Relaxed surfaces of N4Be4Si (Cm)

Miller indices refer to the conventional cell with roughly a = 4.9 Å, b = 8.6 Å, c = 9.7 Å, beta = 99.8°. A slab's termination, or an adsorbate's site, needn't be the most stable one. Unless it was free, the lattice is the bulk crystal's, which may come from another functional.

A (010) slab (36 Be, 36 N and 9 Si atoms), relaxed in r2SCAN:
81
Lattice="4.9462 0 0 1.6326 9.5427 0 0 0 25.2205" pbc="T T F"
N 3.232 7.254 6.818
N 3.365 2.382 6.869
N 4.891 4.855 6.857
Be 4.893 1.935 7.05
Be 3.45 4.003 6.997
Be 3.342 0.8 7.105
Si 4.65 6.489 7.06
Be 2.934 8.783 7.122
N 4.926 0.222 7.154
Si 0.871 4.261 8.193
N 2.497 4.747 8.207
Be 2.428 6.488 8.162
N 0.857 2.52 8.303
Be 2.549 2.465 8.301
N 5.722 7.129 8.287
N 2.441 0.059 8.368
Be 5.749 8.844 8.379
Be 0.858 0.799 8.502
Be 3.28 4.228 9.689
N 4.988 4.779 9.688
N 0.012 0.034 9.835
Be 3.328 0.809 9.801
N 3.318 2.472 9.755
Be 4.939 2.552 9.8
Si 4.94 6.519 9.757
N 3.309 7.116 9.772
Be 3.294 8.815 9.799
Be 2.464 2.387 11.141
N 2.496 0.078 11.207
Be 0.792 0.81 11.217
N 0.845 2.476 11.175
Be 0.843 4.231 11.183
N 2.499 4.81 11.178
Si 2.474 6.542 11.169
N 5.777 7.109 11.16
Be 5.778 8.823 11.216
N 4.949 0.037 12.61
Be 3.339 0.8 12.61
N 3.305 2.517 12.61
Be 5.027 2.62 12.61
Si 3.326 4.26 12.61
N 4.96 4.737 12.61
Be 4.957 6.481 12.61
N 3.275 7.126 12.61
Be 3.319 8.843 12.61
N 2.496 0.078 14.014
Be 0.792 0.81 14.003
N 0.845 2.476 14.045
Be 0.843 4.231 14.037
N 2.499 4.81 14.042
Be 5.778 8.823 14.005
Be 2.464 2.387 14.079
Si 2.474 6.542 14.052
N 5.777 7.109 14.06
N 0.012 0.034 15.386
Be 3.328 0.809 15.419
Be 4.939 2.552 15.421
N 3.309 7.116 15.448
Be 3.294 8.815 15.421
N 3.318 2.472 15.465
Be 3.28 4.228 15.532
N 4.988 4.779 15.532
Si 4.94 6.519 15.464
Be 0.858 0.799 16.718
Be 5.749 8.844 16.841
N 2.441 0.059 16.853
N 0.857 2.52 16.917
Be 2.549 2.465 16.92
N 5.722 7.129 16.933
Si 0.871 4.261 17.027
N 2.497 4.747 17.013
Be 2.428 6.488 17.058
N 4.926 0.222 18.067
Be 3.342 0.8 18.115
Be 2.934 8.783 18.098
Be 4.893 1.935 18.171
Be 3.45 4.003 18.223
Si 4.65 6.489 18.161
N 3.365 2.382 18.351
N 4.891 4.855 18.363
N 3.232 7.254 18.402

A (110) slab (36 Be, 36 N and 9 Si atoms), relaxed in r2SCAN with the first 31 atoms held:
81
Lattice="4.9443 0 0 0.8166 9.6469 0 0 0 26.163" pbc="T T F"
N 0.818 3.716 10.754
Be 4.125 4.229 10.829
Be 0.782 5.838 11.13
N 4.102 5.973 11.097
Be 4.144 7.613 11.34
N 0.82 8.37 11.44
Be 2.451 9.105 11.538
N 1.657 1.138 11.824
Si 3.292 1.722 11.888
N 3.296 3.431 12.166
Be 1.636 4.021 12.232
N 1.639 5.763 12.515
Be 3.26 5.868 12.482
Be 1.619 7.408 12.722
N 3.291 8.116 12.869
Be 4.92 8.891 12.994
N 4.126 0.935 13.205
Si 0.827 1.512 13.305
N 0.803 3.223 13.567
Si 4.104 3.774 13.664
N 4.113 5.503 13.904
Be 0.86 5.652 13.936
Be 4.094 7.185 14.187
N 0.798 7.908 14.269
Be 2.484 8.684 14.382
N 1.624 0.723 14.63
Be 3.285 1.361 14.739
N 3.288 3.088 14.99
Be 1.651 3.602 15.066
N 1.628 5.345 15.334
Be 3.253 5.21 15.367
N 1.692 6.873 6.705
Be 3.195 6.991 7.022
Be 1.785 8.306 7.241
N 3.34 8.866 7.44
Be 3.873 0.053 7.553
N 4.121 1.684 7.573
Si 0.643 2.383 7.886
Be 0.86 6.323 7.883
N 0.752 4.026 7.956
Be 4.205 4.742 8.221
N 4.156 6.344 8.211
Be 4.217 7.991 8.573
N 0.822 8.821 8.68
Be 2.505 9.458 8.803
N 1.667 1.54 8.943
Si 3.287 2.132 9.025
N 3.261 3.845 9.266
Si 1.636 4.429 9.417
N 1.65 6.124 9.62
Be 3.328 6.356 9.7
Be 1.584 7.784 9.916
N 3.285 8.477 10.091
Be 4.989 9.329 10.181
N 4.083 1.376 10.386
Be 0.795 1.999 10.556
Be 1.648 6.976 15.556
N 3.291 7.738 15.609
Be 4.917 8.524 15.741
N 4.109 0.554 16.022
Si 0.803 1.15 16.127
N 0.843 2.859 16.493
Be 4.073 3.386 16.548
Be 0.817 4.998 16.714
N 4.142 5.106 16.76
Be 4.172 6.781 16.852
N 0.781 7.541 17.108
Be 2.426 8.236 17.158
N 1.633 0.255 17.385
Si 3.247 0.849 17.526
N 3.247 2.556 17.897
Be 3.246 5.426 18.038
Si 1.615 3.18 18.149
N 1.692 4.924 18.201
Be 1.665 6.567 18.202
N 3.25 7.172 18.272
Be 4.575 8.203 18.454
N 4.087 0.145 18.835
Be 0.732 0.686 18.756
Be 4.218 2.02 19.157
N 0.81 2.213 19.27

A (11-1) slab (36 Be, 36 N and 9 Si atoms), relaxed in r2SCAN with the first 29 atoms held:
81
Lattice="4.9443 0 0 -1.6574 9.9648 0 0 0 25.9884" pbc="T T F"
Be 4.141 2.742 10.925
Be 1.636 7.573 10.962
N 2.456 1.993 11.153
N 3.296 7.01 11.153
Be 0.807 1.303 11.386
Si 3.292 5.345 11.628
N 1.657 4.79 11.818
N -0.831 9.625 11.846
Be 0.86 9.773 11.81
Be 1.635 3.148 12.274
Si -0.84 7.958 12.363
N 0.003 2.441 12.497
N 0.803 7.418 12.509
Be 3.327 1.713 12.728
Si 0.827 5.758 13
N 3.286 0.125 13.206
N -0.818 5.193 13.154
Be 4.91 0.017 13.294
Be 4.104 3.573 13.682
Be 1.651 8.398 13.705
N 2.475 2.818 13.899
N 3.288 7.901 13.855
Be 0.802 2.115 14.067
Be 3.285 6.231 14.362
Be 2.444 0.619 14.504
N 1.624 5.607 14.535
N 0.823 0.538 14.578
Be 1.667 3.976 15.027
Be -0.838 8.806 15.063
N 0.778 5.714 7.031
Be -0.676 6.21 7.194
N 4.682 0.585 7.26
Be 3.161 0.083 7.376
N 4.099 3.49 7.723
Si 0.647 4.193 7.712
N 1.558 8.418 7.682
Be 3.088 9.027 7.793
Be 3.931 1.831 7.974
Si 1.596 6.824 8.196
N 3.21 6.138 8.321
Be 0.827 0.605 8.483
N 2.437 1.128 8.52
Si 3.258 4.46 8.871
N 1.647 3.871 9.024
N -0.863 8.835 9.058
Be 0.75 9.028 9.115
Be 1.607 2.221 9.582
Be -0.784 7.241 9.611
N 0.82 6.604 9.72
N 0.013 1.547 9.92
Be 3.313 0.905 9.993
Be 0.782 5.017 10.276
N 4.07 4.379 10.416
Be 3.266 9.466 10.354
N 1.638 9.255 10.488
N 0.004 3.164 15.29
N 0.823 8.277 15.282
Be 3.246 2.483 15.492
Si 0.801 6.617 15.699
N 3.335 0.907 15.92
Be 0.031 1.136 15.879
N -0.834 6.049 15.896
Be 4.153 4.394 16.274
Si 1.629 9.276 16.48
N 2.481 3.699 16.633
N 3.241 8.637 16.648
Be 0.93 2.855 16.98
Si 3.305 6.986 17.189
N 1.637 6.444 17.281
Be 1.509 4.801 17.402
N 0.795 1.268 17.508
Be -0.727 9.598 17.497
N 0.048 4.095 17.827
Be 3.441 3.233 17.996
N 0.769 9.179 17.972
Be 2.358 0.963 18.19
Be 0.616 7.586 18.281
Be 4.653 1.58 18.606
Be -0.325 5.358 18.634
N -0.775 6.807 18.634
N 3.264 2.019 18.924

A (130) slab (60 Be, 60 N and 15 Si atoms), relaxed in r2SCAN with the first 51 atoms held:
135
Lattice="8.566 0 0 1.4141 9.5776 0 0 0 26.0332" pbc="T T F"
N 1.423 9.133 10.76
N 4.256 9.092 10.756
N 7.123 9.09 10.777
Be 1.428 0.226 11.627
Be 4.303 0.223 11.661
Be 7.114 0.225 11.664
N 1.429 1.92 11.815
N 4.266 1.923 11.784
N 7.154 1.924 11.786
Be 1.42 4.824 12.036
Be 4.285 4.822 12.053
Si 7.115 4.787 12.054
N 7.131 6.527 12.193
N 1.411 6.579 12.209
N 4.261 6.58 12.2
Be 1.411 8.235 12.309
Be 4.297 8.23 12.362
Be 7.097 8.224 12.358
Si 2.856 2.437 12.66
Si 8.571 2.436 12.668
Be 5.698 2.496 12.679
N 2.847 4.159 12.831
N 5.702 4.235 12.825
N 8.546 4.161 12.811
Be 5.641 6.378 13.043
Be 2.839 6.612 12.984
Be 8.591 6.606 13.056
N 2.839 8.879 13.24
N 5.705 8.923 13.224
N 8.538 8.881 13.22
Be 0.018 0.013 14.124
Be 2.83 0.014 14.127
Be 5.71 0.016 14.091
N 2.869 1.713 14.25
N 8.548 1.712 14.247
N 5.711 1.709 14.278
Si 2.831 4.576 14.517
Be 5.702 4.613 14.5
Be 8.567 4.612 14.516
N 2.847 6.316 14.656
N 5.693 6.369 14.673
N 8.543 6.369 14.663
Be 2.813 8.014 14.821
Be 5.693 8.024 14.773
Be 8.578 8.02 14.825
Si 4.287 2.225 15.132
Si 7.137 2.226 15.123
Be 1.414 2.285 15.142
N 7.129 3.949 15.294
N 1.418 4.025 15.288
N 4.262 3.95 15.275
N 1.411 2.365 6.781
N 7.022 2.4 6.857
Si 7.092 5.395 7.329
Be 1.386 5.488 7.293
Be 4.288 5.474 7.337
N 7.118 7.036 7.293
N 1.406 7.058 7.291
N 4.264 7.052 7.294
Si 8.518 2.788 7.503
Be 1.414 8.627 7.54
Be 4.251 8.613 7.531
Be 7.125 8.642 7.552
N 8.545 4.612 7.699
Si 2.498 2.955 7.801
Be 5.95 2.974 7.823
N 2.849 4.631 7.85
N 5.661 4.619 7.767
Be 2.835 7.2 8.056
Be 5.64 7.211 8.141
Be 8.597 7.205 8.141
N 5.708 9.194 8.334
N 2.839 9.174 8.376
N 8.536 9.18 8.352
Be 2.826 0.397 9.123
Be 5.726 0.42 9.111
Be 8.596 0.439 9.142
N 2.91 2.118 9.246
N 5.712 2.124 9.328
N 8.558 2.14 9.254
Si 2.834 5.032 9.598
Be 5.687 5.082 9.589
Be 8.575 5.057 9.613
N 2.845 6.735 9.767
N 5.697 6.78 9.763
N 8.543 6.77 9.756
Be 2.814 8.436 9.915
Be 8.578 8.439 9.927
Be 5.701 8.453 9.912
Si 4.296 2.641 10.178
Si 7.17 2.627 10.16
Be 1.363 2.689 10.187
N 1.422 4.41 10.323
N 4.266 4.367 10.32
N 7.128 4.365 10.345
Be 7.124 6.831 10.529
Be 1.364 6.666 10.589
Be 4.305 6.845 10.6
Be 1.362 6.168 15.538
Be 4.306 6.383 15.522
Be 7.113 6.486 15.477
N 4.254 8.662 15.634
N 7.122 8.657 15.65
N 1.453 8.719 15.685
Be 8.519 9.297 16.527
Be 2.907 9.417 16.491
Be 5.72 9.379 16.575
N 7.08 1.486 16.729
N 1.403 1.522 16.806
N 4.26 1.558 16.754
Be 4.292 4.297 16.946
Be 1.323 4.312 17.009
Si 7.22 4.335 17.012
N 1.443 6.131 17.232
N 4.244 6.077 17.189
N 7.118 6.087 17.214
Be 4.302 7.73 17.278
Be 5.682 2.286 17.367
Be 1.587 7.827 17.375
Be 7.003 7.858 17.477
Si 2.826 2.188 17.573
Si 8.471 2.005 17.706
N 2.841 3.844 17.732
N 5.721 3.875 17.716
Be 2.833 5.534 17.744
N 8.559 3.677 17.756
Be 5.63 5.583 17.783
Be 8.584 6.561 17.769
N 8.562 8.237 17.995
N 5.656 8.505 18
N 3.014 8.571 18.095
Be 4.448 9.018 18.706
Be 1.073 0.25 18.85
Be 8.857 9.42 18.912
N 8.363 1.052 19.125

A (001) slab (72 Be, 72 N and 18 Si atoms), relaxed in r2SCAN with the first 81 atoms held:
162
Lattice="4.9462 0 0 -2.4731 12.8441 0 0 0 32.8117" pbc="T T F"
N 0.796 1.416 12.393
N 3.269 2.866 12.393
N 3.269 5.697 12.393
N 0.796 7.147 12.393
N 0.796 9.978 12.393
N -1.677 11.428 12.393
N 3.275 0 12.468
N 0.802 4.281 12.468
N 3.275 8.563 12.468
Si 4.906 0 12.952
Be 2.456 1.418 12.987
Be -0.017 2.864 12.987
Si 2.433 4.281 12.952
Be -0.017 5.699 12.987
Be 2.456 7.145 12.987
Si -0.04 8.563 12.952
Be 2.456 9.98 12.987
Be -0.017 11.427 12.987
Be 3.204 0 14.622
Be 0.731 4.281 14.622
Be 3.204 8.563 14.622
N 4.924 0 14.697
N 2.451 4.281 14.697
N -0.022 8.563 14.697
N 2.437 1.433 14.751
Be 0.816 1.469 14.85
N -0.036 2.849 14.751
Be 3.289 2.813 14.85
N -0.036 5.714 14.751
Be 3.289 5.75 14.85
Be 0.816 7.094 14.85
N 2.437 7.13 14.751
Be 0.816 10.032 14.85
N 2.437 9.996 14.751
Be -1.657 11.375 14.85
N -0.036 11.411 14.751
Be 4.885 0 16.403
Be 2.458 1.397 16.409
Be -0.015 2.884 16.409
Be 2.412 4.281 16.403
Be -0.015 5.678 16.409
Be 2.458 7.166 16.409
Be -0.061 8.563 16.403
Be 2.458 9.96 16.409
Be -0.015 11.447 16.409
N 0.786 1.415 17.13
N 3.259 2.866 17.13
N 3.259 5.697 17.13
N 0.786 7.147 17.13
N 0.786 9.978 17.13
N -1.687 11.429 17.13
N 3.279 0 17.172
N 0.805 4.281 17.172
N 3.279 8.563 17.172
Be 1.592 0 17.916
Be 4.104 1.408 17.914
Be 1.631 2.874 17.914
Be 4.065 4.281 17.916
Be 1.631 5.689 17.914
Be -0.842 7.155 17.914
Be 1.592 8.563 17.916
Be -0.842 9.97 17.914
Be 1.631 11.437 17.914
N 1.637 0 19.619
N 4.084 1.445 19.618
N 1.611 2.836 19.618
N 4.11 4.281 19.619
N 1.611 5.727 19.618
N -0.863 7.117 19.618
N 1.637 8.563 19.619
N -0.863 10.008 19.618
N 1.611 11.399 19.618
Si 2.447 1.432 20.205
Si -0.026 2.849 20.205
Si -0.026 5.713 20.205
Si 2.447 7.131 20.205
Si 2.447 9.995 20.205
Si -0.026 11.412 20.205
Be 4.902 0 20.265
Be 2.429 4.281 20.265
Be -0.044 8.563 20.265
Be 0.809 9.955 7.129
Be -1.664 11.452 7.129
Be 3.289 0.026 7.152
Be 3.245 2.872 7.197
Be 3.245 5.691 7.197
Be 3.289 8.537 7.152
N -0.847 10.011 7.474
N 1.626 11.395 7.474
N 4 1.426 7.622
N 4.085 4.281 7.572
N -0.946 7.137 7.622
N 1.692 8.679 7.668
N -0.781 12.728 7.668
N 1.736 2.838 7.784
N 1.736 5.725 7.784
Be 0.122 2.906 8.204
Be 0.122 5.657 8.204
Be 0.145 0.329 8.281
Be 0.145 8.234 8.281
Be 2.357 1.401 8.355
Be 2.16 4.281 8.413
Be 2.357 7.162 8.355
Be 2.478 9.984 8.401
Be 0.005 11.422 8.401
N 0.021 0.028 10.055
N 2.446 1.424 10.112
N -0.026 2.852 10.07
N 2.446 4.281 10.126
N -0.026 5.711 10.07
N 2.446 7.139 10.112
N 0.021 8.535 10.055
N 2.47 10.025 10.087
N -0.004 11.382 10.087
Si 3.285 2.849 10.628
Si 3.285 5.714 10.628
Si 0.823 9.966 10.639
Si -1.65 11.441 10.639
Be 3.283 0.012 10.678
Si 0.81 1.46 10.651
Be 0.777 4.281 10.699
Si 0.81 7.103 10.651
Be 3.283 8.55 10.678
N 2.448 1.419 21.952
N -0.013 2.851 21.952
N -0.013 5.712 21.952
N 2.448 7.144 21.952
N 2.395 9.99 21.952
N -0.079 11.417 21.952
N 2.475 4.281 22.087
N -0.047 8.579 22.091
N 2.427 12.828 22.091
Si 1.615 0.014 22.499
Be 4.098 1.434 22.548
Be 1.62 2.813 22.512
Si -0.789 4.281 22.508
Be 1.62 5.75 22.512
Be -0.848 7.129 22.548
Si 1.615 8.548 22.499
Be -0.939 9.993 22.499
Be 1.534 11.414 22.499
Be 2.386 4.281 23.846
Be -0.079 8.699 24.075
Be 2.395 12.708 24.075
N 1.56 0.013 24.278
N 4.031 4.281 24.287
N 1.56 8.55 24.278
N 4.172 1.369 24.39
N 1.665 2.938 24.38
N 1.665 5.625 24.38
N -0.774 7.194 24.39
N -1.131 9.893 24.404
N 1.342 11.514 24.404
Be 2.2 10.179 24.56
Be -0.273 11.228 24.56
Be 0.848 1.609 24.672
Be 3.323 2.703 24.724
Be 3.323 5.86 24.724
Be 0.848 6.954 24.672
Be 3.102 0.211 24.824
Be 0.668 4.281 24.757
Be 3.102 8.351 24.824
